Relaxed surfaces of AgZnInTe3 (Cm)

Miller indices refer to the conventional cell with roughly a = 14.7 Å, b = 4.4 Å, c = 6.3 Å, beta = 115.5°. A slab's termination, or an adsorbate's site, needn't be the most stable one. Unless it was free, the lattice is the bulk crystal's, which may come from another functional.

A (010) slab (5 Ag, 5 In, 15 Te and 5 Zn atoms), relaxed in r2SCAN:
30
Lattice="6.4053 0 0 0.0053 13.4576 0 0 0 23.3558" pbc="T T F"
Te 1.471 6.596 6.811
Te 1.637 2.409 7.041
Te 1.811 11.213 7.114
Ag 0.441 0.053 7.783
Zn 0.351 4.488 7.839
In 0.455 8.939 7.763
Ag 2.888 6.749 9.214
In 3.155 2.268 9.366
Te 4.617 9.043 9.439
Zn 3.085 11.337 9.405
Te 4.683 13.401 9.429
Te 4.777 4.611 9.499
Ag 6.32 0.019 11.678
Te 1.458 2.384 11.678
Zn 6.301 4.583 11.678
Te 1.515 6.677 11.678
In 6.364 8.985 11.678
Te 1.657 11.244 11.678
Te 4.777 4.611 13.856
Te 4.617 9.043 13.916
Te 4.683 13.401 13.927
In 3.155 2.268 13.99
Zn 3.085 11.337 13.951
Ag 2.888 6.749 14.142
Zn 0.351 4.488 15.517
Ag 0.441 0.053 15.572
In 0.455 8.939 15.593
Te 1.811 11.213 16.242
Te 1.637 2.409 16.315
Te 1.471 6.596 16.545

A (51-2) slab (5 Ag, 5 In, 15 Te and 5 Zn atoms), relaxed in r2SCAN with the first 6 atoms held:
30
Lattice="7.7801 0 0 0.0573 11.0105 0 0 0 23.5982" pbc="T T F"
Te 2.536 6.358 11.706
Ag 2.566 3.587 11.761
In 5.17 7.205 11.84
Te 5.319 10.048 11.771
Zn 0.076 10.921 11.808
Te 7.739 2.585 11.892
Te 5.219 10.042 6.706
Te 2.353 6.399 7.213
Te 0.059 2.812 7.315
Ag 4.722 7.615 7.846
In 7.337 0.089 7.869
Zn 2.355 4.006 8.067
Ag 4.185 10.668 9.195
Te 3.859 2.52 9.506
Te 6.6 6.451 9.533
Zn 1.433 7.266 9.47
In 6.398 3.636 9.615
Te 1.394 9.968 9.665
Te 4.003 2.648 13.981
Te 1.239 9.953 13.961
Zn 6.533 3.543 14.096
Te 6.538 6.231 14.1
In 3.869 10.796 14.148
Ag 1.495 7.142 14.192
Ag 7.328 0.251 15.708
In 2.228 3.929 15.688
Zn 4.848 7.41 15.684
Te 7.587 2.88 16.409
Te 5.106 9.88 16.448
Te 2.665 6.443 16.641

A (112) slab (5 Ag, 5 In, 15 Te and 5 Zn atoms), relaxed in r2SCAN with the first 6 atoms held:
30
Lattice="7.7823 0 0 -0.0616 11.0105 0 0 0 23.5865" pbc="T T F"
Te 2.604 10.134 11.705
Ag 7.778 0.002 11.809
Te 7.693 2.772 11.82
Zn 5.237 3.666 11.775
Te 5.258 6.34 11.882
In 2.613 7.291 11.855
Te 5.087 6.584 6.717
Te 0.129 2.857 7.206
Te 2.694 10.138 7.38
Ag 5.537 4.194 7.877
Zn 3.076 7.537 7.865
In 0.338 0.256 8.12
Ag 6.05 6.989 9.242
Zn 4.008 0.067 9.522
Te 1.234 6.552 9.475
Te 3.986 2.729 9.643
In 1.34 3.714 9.593
Te 6.287 9.898 9.649
Te 3.845 2.798 13.92
Te 1.207 6.423 14.099
Zn 6.487 7.256 14.119
Te 6.518 9.949 14.083
In 3.892 10.954 14.124
Ag 1.044 3.622 14.245
Zn 0.373 0.181 15.703
In 5.736 3.869 15.665
Ag 3.041 7.644 15.728
Te 5.436 6.488 16.406
Te 2.602 10.264 16.47
Te 0.12 2.557 16.668

A (100) slab (2 Ag, 2 In, 6 Te and 2 Zn atoms), relaxed in r2SCAN with the first 4 atoms held:
12
Lattice="4.4779 0 0 0 6.4053 0 0 0 25.761" pbc="T T F"
Te 0 1.748 11.81
Zn 2.239 3.214 11.832
Te 2.239 4.776 13.929
Ag 0 0.002 13.995
Te 0 1.405 7.03
Ag 2.239 2.697 7.878
In 0 0.148 9.431
Te 2.239 4.781 9.692
Te 0 1.569 16.339
In 2.239 3.321 16.257
Zn 0 6.021 18.001
Te 2.239 4.838 18.691
